Relaxed surfaces of LaAg8Al4 (I4/mmm)

Miller indices refer to the conventional cell with roughly a = 9.4 Å, c = 5.4 Å. A slab's termination, or an adsorbate's site, needn't be the most stable one. Unless it was free, the lattice is the bulk crystal's, which may come from another functional.

A (100) slab (24 Ag, 12 Al and 3 La atoms), relaxed in r2SCAN with the first 13 atoms held:
39
Lattice="5.3659 0 0 0 9.3633 0 0 0 28.2476" pbc="T T F"
Ag 2.683 4.682 12.502
Ag 2.683 0 13.128
Al 1.341 2.341 13.405
Al 4.024 2.341 13.405
Al 1.341 7.022 13.405
Al 4.024 7.022 13.405
Ag 0 4.682 13.682
Ag 0 0 14.309
Ag 2.683 1.437 15.746
Ag 0 2.618 15.746
La 2.683 4.682 15.746
Ag 0 6.745 15.746
Ag 2.683 7.926 15.746
Ag 0 0 8.02
Ag 0 4.682 8.543
Ag 2.683 4.682 8.473
Al 1.337 2.351 8.727
Al 4.029 2.351 8.727
Al 1.337 7.012 8.727
Al 4.029 7.012 8.727
Ag 2.683 0 8.904
La 0 0 11.054
Ag 2.683 2.066 11.068
Ag 0 3.22 11.096
Ag 0 6.143 11.096
Ag 2.683 7.297 11.068
Ag 0 0 17.223
Ag 0 4.682 17.734
Al 1.343 2.306 18.052
Al 4.023 2.306 18.052
Al 1.343 7.057 18.052
Al 4.023 7.057 18.052
Ag 2.683 0 18.448
Ag 2.683 4.682 19.108
Ag 0 3.256 20.259
Ag 0 6.107 20.259
La 0 0 20.431
Ag 2.683 2.147 20.414
Ag 2.683 7.216 20.414

A (100) slab (48 Ag, 24 Al and 6 La atoms), relaxed in r2SCAN with the first 28 atoms held:
78
Lattice="9.3633 0 0 0 10.7318 0 0 0 29.685" pbc="T T F"
Ag 4.682 2.683 12.502
Ag 4.682 8.049 12.502
Ag 0 2.683 13.128
Ag 0 8.049 13.128
Al 2.341 1.341 13.405
Al 7.022 1.341 13.405
Al 2.341 4.024 13.405
Al 7.022 4.024 13.405
Al 2.341 6.707 13.405
Al 7.022 6.707 13.405
Al 2.341 9.39 13.405
Al 7.022 9.39 13.405
Ag 4.682 0 13.682
Ag 4.682 5.366 13.682
Ag 0 0 14.309
Ag 0 5.366 14.309
Ag 2.618 0 15.746
Ag 6.745 0 15.746
Ag 1.437 2.683 15.746
La 4.682 2.683 15.746
Ag 7.926 2.683 15.746
Ag 2.618 5.366 15.746
Ag 6.745 5.366 15.746
Ag 1.437 8.049 15.746
La 4.682 8.049 15.746
Ag 7.926 8.049 15.746
Ag 0 0 17.183
Ag 0 5.366 17.183
Ag 0 0 8.037
Ag 4.682 5.365 8.472
Ag 4.682 10.73 8.452
Al 2.327 1.337 8.723
Al 7.036 1.337 8.723
Al 2.326 9.394 8.724
Al 7.037 9.394 8.724
Al 2.339 4.041 8.797
Al 7.024 4.041 8.797
Al 2.34 6.69 8.797
Al 7.023 6.69 8.797
Ag 0 2.716 8.919
Ag 0 8.015 8.916
Ag 4.682 2.678 9.274
Ag 4.682 8.051 9.281
La 0 5.366 10.959
La 0 0 11.088
Ag 2.105 2.668 11.082
Ag 7.258 2.668 11.082
Ag 3.251 5.367 11.115
Ag 6.112 5.367 11.115
Ag 2.1 8.062 11.082
Ag 7.264 8.062 11.082
Ag 3.235 10.73 11.066
Ag 6.129 10.73 11.066
Ag 4.682 5.329 17.731
Ag 4.682 10.729 17.758
Al 2.292 9.393 18.046
Al 7.071 9.393 18.046
Al 2.315 1.339 18.073
Al 7.049 1.339 18.073
Al 2.305 4.023 18.057
Al 7.059 4.023 18.057
Al 2.284 6.707 18.054
Al 7.08 6.707 18.054
Ag 0 2.681 18.439
Ag 0 8.059 18.511
Ag 4.682 7.979 18.923
Ag 4.682 2.674 19.124
Ag 3.237 0.037 20.32
Ag 6.127 0.037 20.32
Ag 3.256 5.377 20.276
Ag 6.108 5.377 20.276
La 0 0.009 20.43
Ag 2.138 2.71 20.418
Ag 7.226 2.71 20.418
La 0 5.376 20.419
Ag 2.182 8.067 20.435
Ag 7.181 8.067 20.435
Ag 4.682 8.673 21.582

A (101) slab (24 Ag, 12 Al and 3 La atoms), relaxed in r2SCAN with the first 13 atoms held:
39
Lattice="7.1438 0 0 1.0076 7.0724 0 0 0 28.3051" pbc="T T F"
Ag 3.002 0.702 12.476
Al 5.632 1.788 12.476
Ag 1.118 2.873 12.476
Al 2.564 5.324 12.476
La 6.136 5.324 12.476
Ag 3.776 3.276 13.777
Ag 0.111 0.096 14.089
Al 4.625 0.914 14.803
Ag 6.481 2.891 14.803
Al 1.557 4.45 14.803
Ag 3.776 6.009 14.803
Ag 1.995 1.731 15.518
Ag 6.481 5.623 15.83
Al 3.566 0.066 7.808
Al 0.568 3.521 7.808
La 8.116 7.042 7.849
Ag 4.974 2.407 8.006
Ag 3.085 4.585 8.006
Ag 5.772 5.008 9.001
Ag 2.142 1.859 9.266
Al 6.685 2.652 10.146
Al 3.568 6.244 10.146
Ag 4.814 0.625 10.2
Ag 1.298 4.678 10.2
Ag 3.98 3.453 10.869
Ag 0.353 0.307 11.192
Ag 6.276 1.129 17.058
La 4.129 3.582 17.118
Ag 2.003 6.054 17.058
Al 3.584 0.042 17.151
Al 0.548 3.542 17.151
Ag 1.908 1.656 18.559
Ag 6.247 5.42 18.72
Ag 4.518 1.038 19.506
Al 6.637 2.659 19.454
Ag 1.665 4.326 19.506
Al 3.568 6.196 19.454
Ag 0.05 0.043 19.772
Ag 4.359 3.782 20.225

A (110) slab (16 Ag, 8 Al and 2 La atoms), relaxed in r2SCAN with the first 11 atoms held:
26
Lattice="5.3659 0 0 2.6829 6.6209 0 0 0 27.4224" pbc="T T F"
Ag 2.683 1.459 11.522
Ag 5.366 5.162 11.522
La 0 0 12.982
Al 1.341 3.31 12.982
Al 4.024 3.31 12.982
Ag 2.683 1.459 14.441
Ag 5.366 5.162 14.441
Ag 5.366 2.294 15.276
Ag 2.683 4.327 15.276
Al 1.341 0 16.292
Al 4.024 0 16.292
Ag 5.366 1.586 7.98
Ag 2.683 5.035 7.98
Ag 2.683 2.272 8.688
Ag 5.366 4.349 8.688
Al 1.345 0 9.667
Al 4.021 0 9.667
Ag 5.366 2.311 10.716
Ag 2.683 4.31 10.716
Ag 2.683 2.279 17.252
Ag 5.366 4.342 17.252
Ag 5.366 1.422 18.2
Ag 2.683 5.198 18.2
La 2.683 0 19.517
Al 1.341 3.31 19.481
Al 4.024 3.31 19.481

A (310) slab (64 Ag, 32 Al and 8 La atoms), relaxed in r2SCAN:
104
Lattice="5.3659 0 0 0 29.6094 0 0 0 27.4838" pbc="T T F"
Al 1.334 23.911 8.091
Al 4.032 23.911 8.091
Ag 2.683 26.226 8.221
Ag 0 26.176 8.283
Ag 2.683 2.935 8.472
Ag 0 17.588 8.486
Ag 2.683 11.105 8.626
Ag 0 3.943 8.672
Ag 2.683 18.548 8.679
Ag 0 1.114 9.19
La 0 20.754 9.208
Al 1.328 28.292 9.204
Al 4.037 28.292 9.204
La 2.683 6.018 9.326
Ag 2.683 15.694 9.298
Al 1.345 13.259 9.4
Al 4.021 13.259 9.4
Ag 0 10.861 9.47
Ag 2.683 22.556 9.873
Ag 0 8.098 9.979
Ag 2.683 0.735 10.263
Ag 0 15.392 10.307
Ag 2.683 9.02 10.417
Ag 0 23.786 10.452
Al 1.336 3.06 10.874
Al 4.03 3.06 10.874
Al 1.346 17.724 10.866
Al 4.02 17.724 10.866
Ag 0 26.604 11.144
Ag 0 5.409 11.158
Ag 2.683 20.028 11.187
Ag 2.683 11.736 11.43
Ag 2.683 27.669 11.48
Ag 0 12.833 11.746
Ag 2.683 24.696 11.969
La 0 0.05 12.186
Ag 0 9.955 12.242
Al 1.349 22.14 12.214
Al 4.017 22.14 12.214
Al 1.348 7.442 12.264
Al 4.018 7.442 12.264
La 2.683 14.815 12.344
Ag 0 19.68 12.334
Ag 2.683 4.939 12.372
Ag 2.683 1.971 12.931
Ag 0 16.745 12.971
Ag 0 24.328 13.205
Ag 0 3.085 13.342
Ag 2.683 17.887 13.334
Ag 2.683 9.543 13.375
Al 1.347 26.629 13.578
Al 4.019 26.629 13.578
Al 1.347 11.864 13.905
Al 4.019 11.864 13.905
Ag 0 5.798 14.142
Ag 2.683 20.605 14.15
Ag 2.683 28.95 14.109
Ag 0 14.164 14.279
Ag 0 21.747 14.513
Ag 2.683 6.912 14.553
Ag 2.683 3.944 15.112
Ag 0 18.812 15.15
La 2.683 23.677 15.14
Al 1.348 1.44 15.22
Al 4.018 1.44 15.22
Ag 0 28.537 15.242
La 0 8.833 15.298
Al 1.349 16.352 15.27
Al 4.017 16.352 15.27
Ag 2.683 13.797 15.515
Ag 0 25.659 15.738
Ag 2.683 10.823 16.004
Ag 2.683 26.756 16.053
Ag 0 3.473 16.326
Ag 0 11.888 16.34
Ag 2.683 18.464 16.297
Al 1.336 5.823 16.61
Al 4.03 5.823 16.61
Al 1.346 20.769 16.618
Al 4.02 20.769 16.618
Ag 0 14.706 17.032
Ag 2.683 29.472 17.067
Ag 2.683 8.147 17.221
Ag 0 23.101 17.177
Ag 0 0.785 17.505
Ag 2.683 15.936 17.611
Ag 0 27.631 18.014
Al 1.345 25.233 18.084
Al 4.021 25.233 18.084
La 2.683 2.865 18.158
Ag 2.683 22.798 18.186
Ag 0 7.769 18.293
Al 1.328 10.2 18.28
Al 4.037 10.2 18.28
La 0 17.738 18.275
Ag 0 4.94 18.812
Ag 2.683 19.944 18.805
Ag 2.683 27.387 18.858
Ag 2.683 5.948 19.012
Ag 0 20.904 18.998
Ag 0 12.316 19.2
Ag 2.683 12.266 19.263
Al 1.334 14.582 19.393
Al 4.032 14.582 19.393

A (111) slab (40 Ag, 20 Al and 5 La atoms), relaxed in r2SCAN with the first 24 atoms held:
65
Lattice="10.7919 0 0 -2.668 10.4569 0 0 0 25.4218" pbc="T T F"
La 2.728 6.265 11.349
Ag 5.309 1.355 11.989
Ag 8.124 4.978 11.989
Ag 0.457 1.493 12.268
Ag 6.79 9.645 12.268
Al 0.03 4.169 12.391
Al 5.426 4.169 12.391
Al -1.304 9.397 12.391
Al 4.092 9.397 12.391
Ag -0.397 6.844 12.514
Ag 1.394 9.149 12.514
Ag 2.728 3.36 12.793
Ag 5.543 6.983 12.793
La 8.124 2.073 13.433
Ag 2.728 0.786 14.073
Ag 8.037 7.619 14.073
Ag 1.394 5.453 14.352
Ag 3.185 7.758 14.352
Al -1.304 5.205 14.475
Al 4.092 5.205 14.475
Al -2.638 10.434 14.475
Al 2.758 10.434 14.475
Ag 4.999 2.652 14.599
Ag 6.79 4.957 14.599
Ag -0.064 3.125 8.05
Ag 5.08 9.746 8.05
Al 8.202 2.012 8.202
Ag -1.284 7.473 8.167
Ag 0.565 9.854 8.167
Al 2.685 1.974 8.261
Al 1.436 7.269 8.286
Al 6.875 7.367 8.261
Ag 2.313 4.767 8.377
Ag 4.077 7.037 8.377
Ag 5.438 1.352 8.674
Ag 8.158 4.854 8.674
La 10.79 0.002 9.12
Ag -0.122 5.525 9.946
Ag 2.74 9.209 9.946
Ag 4.09 3.386 10.14
Ag 5.855 5.657 10.14
Al 6.767 3.127 10.249
Al 1.406 3.107 10.331
Al 5.461 8.327 10.331
Al 0.04 8.353 10.307
Ag 7.686 0.604 10.514
Ag 9.438 2.86 10.514
Ag 2.787 0.715 10.776
Ag 8.12 7.58 10.776
Ag 0.135 2.798 14.862
Ag 5.447 9.634 14.862
La 0.084 8.319 15.638
Ag 2.66 3.432 16.132
Ag 5.456 7.031 16.132
Al 9.422 1.064 16.505
Ag 6.779 1.308 16.472
Ag 8.532 3.565 16.472
Ag 1.36 0.84 16.632
Al 4.04 1.023 16.619
Al 8.131 6.29 16.619
Ag 7.646 8.932 16.632
Al 2.759 6.241 16.658
Ag 0.128 5.184 16.793
Ag 3.132 9.052 16.793
La 5.474 4.132 17.448

A (301) slab (32 Ag, 16 Al and 4 La atoms), relaxed in r2SCAN with the first 22 atoms held:
52
Lattice="9.3633 0 0 4.6817 9.3114 0 0 0 26.4316" pbc="T T F"
Ag 4.682 8.03 11.432
Ag 9.363 1.631 11.76
Al 2.341 0.017 11.867
Al 7.022 0.017 11.867
La 4.682 4.673 11.867
Ag 7.926 4.673 11.867
Ag 10.801 4.673 11.867
Ag 9.363 7.715 11.973
Ag 4.682 1.316 12.302
Al 2.341 2.337 13.216
Al 7.022 2.337 13.216
Ag 6.745 6.992 13.216
Ag 11.981 6.992 13.216
Ag 9.363 3.357 14.13
Ag 9.363 6.269 14.458
La 0 0 14.565
Ag 3.244 0 14.565
Ag 6.119 0 14.565
Al 2.341 4.656 14.565
Al 7.022 4.656 14.565
Ag 4.682 3.042 14.671
Ag 4.682 5.955 15
Al 2.338 2.269 7.996
Al 7.025 2.269 7.996
Ag 4.682 3.408 8.633
La 4.682 0.092 9.117
Ag 9.363 3.118 9.067
Al 7.013 4.684 9.149
Al 11.713 4.684 9.149
Ag 4.682 6.302 9.154
Ag 1.409 0.154 9.3
Ag 7.954 0.154 9.3
Ag 9.363 5.97 9.583
Al 7.05 7.047 10.373
Al 11.676 7.047 10.373
Ag 2.648 2.409 10.616
Ag 6.716 2.409 10.616
Al 7.082 7.023 15.862
Al 11.645 7.023 15.862
Ag 2.08 2.333 15.983
Ag 7.283 2.333 15.983
Ag 9.363 8.047 17.014
Ag 4.682 1.595 17.108
Ag 3.288 4.597 17.155
Ag 6.076 4.597 17.155
La 9.363 4.556 17.205
Al 2.389 0.068 17.269
Al 6.974 0.068 17.269
Ag 4.682 7.574 17.342
Ag 9.363 1.135 17.534
Ag 7.18 6.887 18.439
Ag 11.547 6.887 18.439

A (001) slab (32 Ag, 16 Al and 4 La atoms), relaxed in r2SCAN:
52
Lattice="9.3633 0 0 0 9.3633 0 0 0 26.3718" pbc="T T F"
Al 2.26 7.169 8.022
Al 7.104 7.169 8.022
La 0 0.046 9.091
Ag 2.609 4.688 9.143
Ag 6.754 4.688 9.143
Ag 4.682 6.701 9.086
Ag 4.682 2.61 9.199
Ag 0 6.216 9.172
Ag 3.282 9.297 9.344
Ag 6.081 9.297 9.344
Ag 0 3.447 9.512
Al 2.306 2.292 10.312
Al 7.057 2.292 10.312
Al 2.348 6.962 10.636
Al 7.016 6.962 10.636
Ag 4.682 1.36 11.84
La 4.682 4.653 11.771
Ag 0 1.979 11.872
Ag 1.419 4.677 11.921
Ag 7.944 4.677 11.921
Ag 0 7.305 11.878
Ag 4.682 7.898 11.906
Ag 1.998 9.344 11.852
Ag 7.365 9.344 11.852
Al 2.363 2.349 13.067
Al 7 2.349 13.067
Al 2.318 7.03 13.305
Al 7.045 7.03 13.305
Ag 4.682 2.623 14.494
Ag 0 3.216 14.465
Ag 2.684 4.662 14.52
Ag 6.68 4.662 14.52
Ag 0 6.041 14.532
Ag 4.682 6.66 14.499
Ag 3.263 9.359 14.451
Ag 6.101 9.359 14.451
La 0 9.335 14.601
Al 2.334 2.28 15.736
Al 7.029 2.28 15.736
Al 2.375 6.973 16.059
Al 6.988 6.973 16.059
Ag 4.682 8.128 16.86
Ag 1.4 4.616 17.027
Ag 7.964 4.616 17.027
Ag 2.072 0.006 17.229
Ag 7.291 0.006 17.229
Ag 4.682 1.534 17.2
Ag 0 7.292 17.172
Ag 0 2.019 17.286
La 4.682 4.727 17.281
Al 2.422 2.488 18.349
Al 6.941 2.488 18.349

A (321) slab (40 Ag, 20 Al and 5 La atoms), relaxed in r2SCAN with the first 19 atoms held:
65
Lattice="7.1438 0 0 2.1058 14.0858 0 0 0 27.3277" pbc="T T F"
Ag 6.481 7.299 11.703
Ag 2.126 1.839 12.044
Al 5.632 4.848 12.495
Al 6.685 11.891 12.495
Ag 1.995 7.858 12.946
Ag 4.784 2.397 13.287
Ag 1.761 10.721 13.526
Ag 3.002 4.707 13.572
La 0 0 13.664
Al 3.572 0 13.664
Al 4.625 7.043 13.664
Ag 7.489 3.364 13.802
Ag 6.247 9.378 13.756
Ag 4.466 11.689 14.041
Ag 7.255 6.228 14.382
Al 2.564 2.195 14.833
Al 3.617 9.238 14.833
Ag 7.123 12.247 15.284
Ag 2.768 6.786 15.625
Al 3.648 3.034 8.136
Ag 8.246 13.171 8.522
Ag 3.747 7.774 8.699
Ag 5.756 1.862 8.881
La 6.08 5.329 8.944
Ag 3.11 0.48 8.983
Al 2.573 5.246 9.012
Ag 1.858 10.121 9.001
Al 3.676 12.186 9.026
Ag 6.359 8.748 9.118
Ag 1.318 2.886 9.301
Ag 6.224 11.656 9.732
Al 1.47 7.486 10.013
Al 0.609 0.45 10.115
Ag 3.982 3.551 10.79
Ag 8.928 12.112 11.057
Ag 4.98 0.325 11.223
Ag 3.757 6.364 11.219
Al 6.644 2.648 11.285
La 4.126 9.695 11.289
Al 7.658 9.684 11.329
Ag 1.089 4.995 11.393
Ag 4.452 13.056 11.5
Ag 4.804 1.076 15.829
Ag 8.154 9.062 15.867
Al 1.562 4.401 16.004
La 5.139 4.427 15.959
Al 2.595 11.42 16.014
Ag 5.477 7.771 16.113
Ag 4.264 13.772 16.073
Ag 0.33 1.99 16.318
Ag 5.25 10.589 16.749
Al 7.737 6.622 17.242
Al 8.643 13.608 17.192
Ag 3.053 2.506 17.669
Ag 7.855 11.162 17.949
Ag 2.796 5.397 18.216
Ag 6.089 13.612 18.21
La 3.084 8.715 18.317
Al 6.649 8.865 18.313
Ag 3.557 12.175 18.344
Al 5.636 1.738 18.406
Ag 7.309 3.997 18.365
Ag 5.505 6.408 18.668
Ag 1.11 0.831 18.768
Al 4.71 3.994 19.245

A (111) slab (80 Ag, 40 Al and 10 La atoms), relaxed in r2SCAN:
130
Lattice="10.7919 0 0 5.336 20.9137 0 0 0 26.0618" pbc="T T F"
La 0.006 0.011 8.019
Ag 11.148 5.54 8.677
Ag 8.133 9.356 8.661
Ag 13.796 16.068 8.697
Ag 10.844 19.929 8.712
Al 9.364 3.063 8.835
Ag 6.681 3.266 8.811
Ag 4.83 5.64 8.8
Al 10.653 8.258 8.825
Ag 9.357 13.765 8.796
Ag 7.505 16.148 8.809
Al 7.964 18.778 8.844
Al 13.406 18.822 8.818
Al 3.942 3.056 8.936
Al 5.397 8.222 8.852
Al 6.642 13.552 8.907
Al 11.986 13.682 8.865
Ag 3.06 0.56 8.987
Ag 1.307 2.827 8.991
Ag 5.773 11.036 8.974
Ag 3.991 13.321 8.975
Ag 2.631 7.588 9.294
Ag 10.691 11.124 9.277
Ag 5.311 18.038 9.334
Ag 7.989 0.704 9.351
La 8.088 6.241 9.757
La 10.742 16.774 9.768
Ag 5.452 1.33 10.6
Ag 2.644 4.98 10.581
Ag 8.194 11.792 10.563
Ag 5.316 15.455 10.581
Ag 3.976 9.653 10.698
Ag 13.001 11.937 10.707
Al 12.083 9.387 10.829
Ag 10.335 1.479 10.91
Al 5.354 4.151 10.943
Al 6.663 9.355 10.936
Al 8.031 14.633 10.931
Al 13.39 14.625 10.947
Ag 6.662 20.103 10.908
Al 10.711 4.129 10.97
Al 9.337 19.818 10.977
Al 14.77 19.863 10.974
Ag 11.161 6.859 11.15
Ag 9.416 9.127 11.141
Ag 13.848 17.355 11.181
Ag 12.102 19.586 11.186
Ag 8.065 3.375 11.385
Ag 5.285 6.97 11.374
Ag 10.743 13.871 11.39
Ag 7.953 17.448 11.4
La 5.322 12.511 11.925
La 2.644 2.06 12.011
Ag 2.777 7.631 12.58
Ag 10.752 11.266 12.583
Ag 8.089 0.812 12.698
Ag 5.456 18.093 12.693
Ag 9.379 5.447 12.911
Ag 7.602 7.742 12.901
Al 13.43 10.43 12.935
Ag 12.058 15.926 12.914
Ag 10.284 18.203 12.924
Al 6.7 5.205 13.031
Al 12.096 5.205 13.031
Al 8.024 10.435 13.007
Al 9.368 15.662 13.031
Al 14.764 15.662 13.031
Ag 8.452 13.121 13.137
Ag 6.678 15.398 13.148
Al 10.712 20.889 13.055
Al 16.098 20.894 13.127
Ag 5.797 2.668 13.161
Ag 4.021 4.964 13.151
Ag 5.311 9.599 13.363
Ag 13.28 13.231 13.369
Ag 10.623 2.779 13.482
Ag 7.984 20.058 13.479
La 10.756 8.35 14.051
La 13.414 18.813 14.136
Ag 8.114 3.44 14.688
Ag 5.335 7.035 14.677
Ag 10.783 13.876 14.662
Ag 7.993 17.453 14.672
Ag 3.984 1.284 14.921
Ag 2.239 3.552 14.912
Ag 6.634 11.739 14.876
Ag 4.888 13.969 14.881
Al 6.737 1.055 15.126
Al 2.689 6.282 15.092
Al 8.046 6.26 15.118
Al 3.966 11.461 15.088
Al 9.399 11.506 15.085
Al 5.346 16.699 15.115
Al 10.705 16.691 15.13
Al 1.317 1.023 15.233
Ag 3.065 8.931 15.152
Ag 12.074 11.221 15.154
Ag 9.424 0.758 15.364
Ag 5.735 19.387 15.355
Ag 10.756 5.431 15.481
Ag 7.948 9.08 15.462
Ag 13.42 15.869 15.481
Ag 10.542 19.532 15.499
La 5.312 4.169 16.304
La 7.994 14.55 16.293
Ag 5.411 9.706 16.711
Ag 13.425 13.286 16.728
Ag 10.769 2.823 16.768
Ag 8.045 20.2 16.785
Al 9.458 7.355 17.126
Ag 12.093 7.583 17.071
Ag 10.339 9.851 17.075
Ag 14.745 18.003 17.087
Ag 12.963 20.288 17.088
Al 2.747 2.152 17.237
Al 8.003 2.188 17.209
Al 4.036 7.348 17.227
Al 5.33 12.502 17.244
Al 10.772 12.546 17.218
Al 6.75 17.642 17.197
Al 12.094 17.772 17.155
Ag 8.569 4.77 17.261
Ag 6.719 7.144 17.251
Ag 7.892 11.395 17.35
Ag 11.231 15.176 17.253
Ag 9.379 17.559 17.266
Ag 5.267 1.055 17.401
Ag 2.252 4.87 17.384
Ag 4.94 15.256 17.365
La 13.394 10.4 18.043

A (321) slab (80 Ag, 40 Al and 10 La atoms), relaxed in r2SCAN:
130
Lattice="14.2423 0 0 -2.1125 14.1306 0 0 0 27.3277" pbc="T T F"
Al 5.458 13.58 8.142
Al -1.64 13.788 8.099
Ag 3.049 3.642 8.567
Ag 1.937 10.601 8.558
Ag 12.221 0.099 8.673
Ag 11.191 7.126 8.689
Al 2.538 0.939 8.934
Ag 4.665 11.285 8.873
La 8.109 11.515 8.935
Al 9.616 0.847 9.008
Ag 0.056 2.24 8.994
La 9.218 4.441 9.005
Ag 5.682 4.466 8.996
Al 1.321 7.891 9.037
Al 8.538 7.896 9.018
Ag -0.972 9.371 8.994
Ag 2.918 13.796 9.02
Ag 12.564 4.69 9.125
Ag 3.771 6.625 9.07
Ag 11.489 11.707 9.121
Ag 7.109 1.777 9.291
Ag 6.05 8.678 9.373
Ag 0.093 12.403 9.66
Ag 1.136 5.266 9.764
Al 10.609 9.34 10.035
Al 4.602 2.154 10.118
Al 11.651 2.275 10.06
Al 3.51 9.146 10.118
Ag 7.089 6.288 10.625
Ag 6.022 13.303 10.779
Ag 2.017 2.686 11.053
Ag 0.963 9.766 11.07
Ag 9.816 6.928 11.23
Ag 2.975 11.893 11.183
Ag 8.77 13.966 11.211
Al 6.626 3.533 11.274
Al 13.698 3.576 11.335
Ag 4.02 4.841 11.283
La 13.164 7.086 11.283
Al 5.533 10.531 11.273
Al 12.639 10.638 11.347
La 14.222 0.017 11.393
Ag 9.168 2.279 11.405
Ag 8.118 9.353 11.395
Ag 3.356 0.185 11.467
Ag 2.262 7.25 11.552
Ag 11.157 4.394 11.729
Ag 10.11 11.459 11.698
Ag 6.174 0.812 12.001
Ag 5.105 7.824 12.049
Al 8.631 4.836 12.479
Al 7.578 11.841 12.492
Al 0.413 11.971 12.504
Al 1.469 4.878 12.568
Ag 12.084 1.853 12.882
Ag 11.069 8.927 12.915
Ag 6.069 5.293 13.259
Ag 5.021 12.344 13.256
Ag 9.156 0.325 13.571
Ag 0.623 2.519 13.577
Ag 8.087 7.42 13.56
Ag -0.403 9.596 13.568
Al 2.474 13.241 13.609
La 4.043 2.642 13.664
Al 3.5 6.174 13.718
Al 10.646 6.19 13.664
La 2.987 9.707 13.664
Al 9.571 13.225 13.664
Ag 7.464 2.765 13.751
Ag 13.173 4.959 13.757
Ag 6.377 9.818 13.759
Ag 12.129 11.994 13.768
Ag 0.954 7.071 14.071
Ag -0.095 14.122 14.069
Ag 10.245 3.431 14.446
Ag 9.148 10.487 14.413
Al 6.617 0.406 14.759
Al 13.698 0.448 14.849
Al 5.561 7.443 14.824
Al 12.638 7.574 14.836
Ag 1.913 4.472 15.326
Ag 0.869 11.591 15.279
Ag 11.172 0.89 15.598
Ag 10.106 7.956 15.63
Ag 3.712 12.164 15.776
Ag 13.161 3.005 15.923
Ag 4.731 5.099 15.861
La 8.107 5.267 15.935
Ag 12.099 10.062 15.933
Ag 4.066 0.443 16.045
Al 8.631 1.708 15.993
Al 7.577 8.777 15.981
La 7.053 12.328 16.045
Al 1.46 1.751 16.053
Ag 11.446 5.449 16.116
Ag 2.999 7.521 16.145
Al 0.441 8.884 16.055
Ag 10.401 12.487 16.098
Ag 6.069 2.598 16.275
Ag 5.011 9.648 16.257
Ag -0.048 6.112 16.549
Ag -1.115 13.127 16.703
Al 3.485 3.13 17.21
Al 2.464 10.269 17.21
Al 10.678 3.009 17.268
Al 9.608 10.075 17.293
Ag 6.951 0.018 17.564
Ag 5.881 7.011 17.667
Ag 0.977 3.507 18.037
Ag -0.076 10.737 17.955
Ag 9.764 0.595 18.203
Ag 8.727 7.708 18.207
Ag 2.405 0.818 18.332
La 13.111 0.843 18.323
Ag 8.031 3.044 18.333
Al 12.713 4.437 18.319
Ag 3.056 5.619 18.307
Ag 6.946 10.043 18.334
Al 4.653 11.524 18.291
Al 11.678 11.519 18.309
Ag 2.203 12.79 18.258
Al 5.548 4.345 18.394
La 12.107 7.9 18.392
Ag 1.309 8.13 18.455
Ag 9.025 12.289 18.639
Ag 10.108 5.186 18.654
Ag 5.037 1.642 18.761
Ag 4.037 8.814 18.77
Al 7.614 5.626 19.228
Al 0.516 5.835 19.186
